Crystal record: K2AuNbO4 (P-6m2)

K2AuNbO4 was derived from Na2CuNbO4 (P-6m2; itself a randomly generated crystal) by replacing Cu by Au, then replacing Na by K.

The geometry is from PBE (VASP, 520 eV cutoff) under symmetry constraints. Values from the machine-learned potential MACE-MPA-0 follow a separate relaxation.

Computing times, on virtual CPUs of a shared server
Method | k-points | One run
PBE (VASP) | 12×12×4 | 4.8 min on 2 CPUs
MACE-MPA-0 | n/a | under 1 s on 1 CPU
One run is the wall time to compute the 8-atom cell from scratch, at fixed geometry with those k-points, plus any analysis of its bands, orbitals and charges, which differs between methods.

A machine-learned potential finds that this structure, once disturbed, distorts and gains at least 355 meV per atom. The density of states is a broadened average over interpolated bands, and can be 20% or more from the value at the Fermi level itself. The k-mesh alone can make changes of about 3% in the density of states, so its trend here is hardly resolved. A review of the runs doubts the density of states, as the k-mesh, or the interpolation on it, may be too coarse.

data_K2AuNbO4
_symmetry_space_group_name_H-M 'P-6m2'
_symmetry_Int_Tables_number 187
_cell_length_a 3.706
_cell_length_b 3.706
_cell_length_c 11.998
_cell_angle_alpha 90
_cell_angle_beta 90
_cell_angle_gamma 120
loop_
_atom_site_label
_atom_site_fract_x
_atom_site_fract_y
_atom_site_fract_z
O1 0.3333 0.6667 0.5
O2 0.6667 0.3333 0.1558
O3 0 0 0
K1 0 0 0.2748
Au1 0.6667 0.3333 0.5
Nb1 0.6667 0.3333 0

Formation energy (eV/atom): PBE gives −1.488, MACE-MPA-0 gives −1.540
Volume per atom (Å³): PBE gives 17.84, MACE-MPA-0 gives 17.73
Density of states at E_F (states/eV per atom): PBE gives 0.16

It has no band gap in PBE, and the states at the Fermi level are mainly Nb d, O p and Au d.

At 0 K, MACE-MPA-0 finds it unstable, with imaginary vibration at the zone centre (down to 159i cm⁻¹).